Relaxed point defects in Y2Mo3O12 (Pbcn)

Each is one defect in a periodic cell, named by the atoms that it adds and removes. Nearby atoms may have rearranged, and its site needn't be the most stable one. Unless it was free, the lattice is the bulk crystal's, which may come from another functional.

One O vacancy (Mo12O47Y8), relaxed in r2SCAN:
67
Lattice="0 10.0189 0 0 0 10.1288 13.9808 10.0189 10.1288" pbc="T T T"
O 0.479 8.259 0.736
O 1.013 3.724 1.438
Mo 0.092 4.752 2.537
O 2.294 8.677 2.914
O 1.208 5.816 3.39
Y 5.382 12.504 4.748
Y 1.683 7.54 4.762
O 3.301 11.864 5.23
O 3.745 6.867 5.254
O 0.481 1.777 5.728
O 6.565 6.797 5.772
O 5.012 4.375 5.904
O 2.023 9.384 5.981
Mo 5.009 6.109 6.222
Mo 2.034 11.131 6.214
O 0.938 6.286 6.463
O 6.067 11.324 6.518
O 8.082 9.278 6.761
O 9.334 16.422 7.256
Mo 0.046 5.311 7.628
Mo 6.934 10.291 7.642
O 4.732 6.411 7.936
O 2.289 11.483 7.92
O 1.178 4.301 8.525
O 5.767 9.274 8.48
O 7.799 11.307 8.801
Mo 11.977 11.197 9.042
Mo 8.998 16.172 8.969
O 8.707 14.455 9.292
O 7.56 7.071 9.376
O 11.992 9.461 9.36
Y 1.743 2.533 9.817
Y 5.379 7.498 9.813
O 10.639 11.953 9.938
O 10.348 16.755 9.944
O 3.907 3.048 10.13
O 3.311 8.093 10.406
Y 8.563 12.56 10.461
Y 12.36 17.55 10.485
O 5.498 5.513 10.816
O 2.062 10.649 10.963
Mo 5.113 3.829 11.16
Mo 2.045 8.923 11.316
O 6.087 8.697 11.581
O 7.988 10.866 11.818
O 12.925 15.762 11.763
O 9.096 13.651 12.336
O 11.716 8.58 12.379
Mo 6.978 9.719 12.708
O 5.092 13.413 12.864
O 5.845 10.622 13.702
O 7.984 8.718 13.756
O 13.202 13.77 13.827
Mo 12.001 8.949 14.081
Mo 8.983 13.964 14.072
O 12.029 10.695 14.326
O 8.94 15.703 14.344
O 13.551 18.284 14.557
O 7.521 13.219 14.695
O 10.364 13.275 14.925
O 10.73 8.24 15.077
Y 12.377 12.562 15.538
Y 8.662 7.552 15.551
O 12.881 14.292 16.907
O 11.764 11.48 17.443
O 13.159 16.394 18.861
O 13.522 11.883 19.664
